Relaxed crystal structures

Li2AlBS4 (I-4), relaxed in HSE06:
{"group": "I-4", "cell": {"a": 5.462, "c": 9.264}, "sites": [["Li", "2a", 0, 0, 0], ["Li", "2c", 0, 0.5, 0.25], ["Al", "2b", 0, 0, 0.5], ["B", "2d", 0, 0.5, 0.75], ["S", "8g", 0.1989, 0.2822, 0.634]]}

Li2GaBS4 (I-4), relaxed in HSE06:
{"group": "I-4", "cell": {"a": 5.462, "c": 9.322}, "sites": [["Li", "2a", 0, 0, 0], ["Li", "2c", 0, 0.5, 0.25], ["Ga", "2b", 0, 0, 0.5], ["B", "2d", 0, 0.5, 0.75], ["S", "8g", 0.202, 0.2838, 0.636]]}

Li2GaBS4 (Pc), relaxed in HSE06:
{"group": "Pn", "cell": {"a": 7.648, "b": 6.14, "c": 5.944, "beta": 90.34}, "sites": [["Li", "2a", 0.623, 0.8433, 0], ["Li", "2a", 0.8793, 0.3221, 0.0079], ["Ga", "2a", 0.3712, 0.3143, 0.0089], ["B", "2a", 0.1238, 0.8158, 0.0089], ["S", "2a", 0.1193, 0.8, 0.3352], ["S", "2a", 0.4104, 0.3082, 0.3933], ["S", "2a", 0.6312, 0.8848, 0.4064], ["S", "2a", 0.8336, 0.328, 0.4053]]}

Li2InBS4 (Pc), relaxed in HSE06:
{"group": "Pn", "cell": {"a": 7.72, "b": 6.371, "c": 6.108, "beta": 90.58}, "sites": [["Li", "2a", 0.623, 0.8515, 0], ["Li", "2a", 0.8766, 0.3175, 0.0096], ["In", "2a", 0.367, 0.317, 0.0074], ["B", "2a", 0.1207, 0.8185, 0.0076], ["S", "2a", 0.1292, 0.8104, 0.3247], ["S", "2a", 0.4098, 0.3176, 0.4117], ["S", "2a", 0.6138, 0.8965, 0.3977], ["S", "2a", 0.8302, 0.3108, 0.3981]]}

LiBe2BS4 (Pmn21), relaxed in HSE06:
{"group": "Pmn2_1", "cell": {"a": 7.101, "b": 5.824, "c": 5.63}, "sites": [["Li", "2a", 0, 0.8379, 0], ["Be", "4b", 0.2518, 0.3279, 0.0053], ["B", "2a", 0, 0.1854, 0.5044], ["S", "4b", 0.2188, 0.3354, 0.3794], ["S", "2a", 0, 0.8634, 0.4153], ["S", "2a", 0, 0.2113, 0.8487]]}

LiZn2BS4 (I-42m), relaxed in r2SCAN:
{"group": "I-42m", "cell": {"a": 5.381, "c": 9.546}, "sites": [["Li", "2a", 0, 0, 0], ["B", "2b", 0, 0, 0.5], ["Zn", "4d", 0, 0.5, 0.25], ["S", "8i", 0.2881, 0.2881, 0.113]]}

LiZn2BS4 (I-4), relaxed in HSE06:
{"group": "I-4", "cell": {"a": 5.148, "c": 10.38}, "sites": [["Li", "2a", 0, 0, 0], ["Zn", "2c", 0, 0.5, 0.25], ["Zn", "2b", 0, 0, 0.5], ["B", "2d", 0, 0.5, 0.75], ["S", "8g", 0.2148, 0.2861, 0.6382]]}

LiZn2BS4 (Pmc21), relaxed in r2SCAN:
{"group": "Pmc2_1", "cell": {"a": 7.578, "b": 6.132, "c": 11.915}, "sites": [["Li", "2b", 0.5, 0.6408, 0], ["Li", "2a", 0, -0.0232, 0.2509], ["Zn", "4c", 0.2493, 0.1244, 0.0029], ["Zn", "4c", 0.2528, 0.4837, 0.2533], ["B", "2a", 0, 0.6253, 0.0021], ["B", "2b", 0.5, -0.016, 0.2521], ["S", "2a", 0, 0.6139, 0.1655], ["S", "2b", 0.5, 0.6847, 0.2008], ["S", "4c", 0.2874, 0.123, 0.1971], ["S", "2b", 0.5, 0.0077, 0.4144], ["S", "2a", 0, 0.0729, 0.451], ["S", "4c", 0.213, 0.5134, 0.4466]]}

LiZn2BS4 (Pmc21), relaxed in HSE06:
{"group": "Pmc2_1", "cell": {"a": 7.595, "b": 6.153, "c": 11.941}, "sites": [["Li", "2b", 0.5, 0.6433, 0], ["Li", "2a", 0, -0.0215, 0.2503], ["Zn", "4c", 0.2491, 0.1244, 0.0025], ["Zn", "4c", 0.2526, 0.4844, 0.2529], ["B", "2a", 0, 0.626, 0.0019], ["B", "2b", 0.5, -0.0153, 0.2517], ["S", "2a", 0, 0.6168, 0.1645], ["S", "2b", 0.5, 0.6875, 0.2005], ["S", "4c", 0.2883, 0.1226, 0.1972], ["S", "2b", 0.5, 0.0079, 0.4131], ["S", "2a", 0, 0.0749, 0.4503], ["S", "4c", 0.2121, 0.5119, 0.4471]]}

Li2GaBS4 (Pc), relaxed in HSE06:
{"group": "Pc", "cell": {"a": 7.682, "b": 6.091, "c": 11.888, "beta": 90.18}, "sites": [["Li", "2a", 0.5, 0.633, 0], ["Li", "2a", 0.752, 0.1151, 0.0027], ["Li", "2a", -0.0019, 0.9721, 0.2505], ["Li", "2a", 0.2516, 0.4762, 0.2525], ["Ga", "2a", 0.2493, 0.1134, 0.0023], ["Ga", "2a", 0.747, 0.4806, 0.2528], ["B", "2a", -0.0008, 0.6158, 0.0021], ["B", "2a", 0.4993, 0.9793, 0.2526], ["S", "2a", 0.9927, 0.6027, 0.1655], ["S", "2a", 0.5061, 0.6779, 0.2029], ["S", "2a", 0.2878, 0.1054, 0.1937], ["S", "2a", 0.7085, 0.1225, 0.2004], ["S", "2a", 0.4942, 0.0091, 0.4144], ["S", "2a", 0.0071, 0.0815, 0.4517], ["S", "2a", 0.2094, 0.527, 0.4497], ["S", "2a", 0.7886, 0.5149, 0.4434]]}

LiZn2BS4 (Pnma), relaxed in HSE06:
{"group": "Pnma", "cell": {"a": 12.488, "b": 7.676, "c": 5.992}, "sites": [["Li", "4c", 0.4228, 0.75, 0.2215], ["Zn", "8d", 0.159, 0.5008, 0.3094], ["B", "4c", 0.4049, 0.25, 0.308], ["S", "8d", 0.3371, 0.0408, 0.2029], ["S", "4c", 0.0518, 0.25, 0.2964], ["S", "4c", 0.0979, 0.75, 0.1322]]}

LiZn2BS4 (Pna21), relaxed in HSE06:
{"group": "Pna2_1", "cell": {"a": 12.784, "b": 7.204, "c": 6.005}, "sites": [["Li", "4a", 0.1648, -0.0026, 0], ["Zn", "4a", 0.1611, 0.4886, -0.0005], ["Zn", "4a", 0.4284, 0.7425, -0.0033], ["B", "4a", 0.4135, 0.2418, -0.0033], ["S", "4a", 0.4096, 0.2445, 0.3193], ["S", "4a", 0.4451, 0.7409, 0.3878], ["S", "4a", 0.1611, 0.9621, 0.392], ["S", "4a", 0.1583, 0.5228, 0.3891]]}
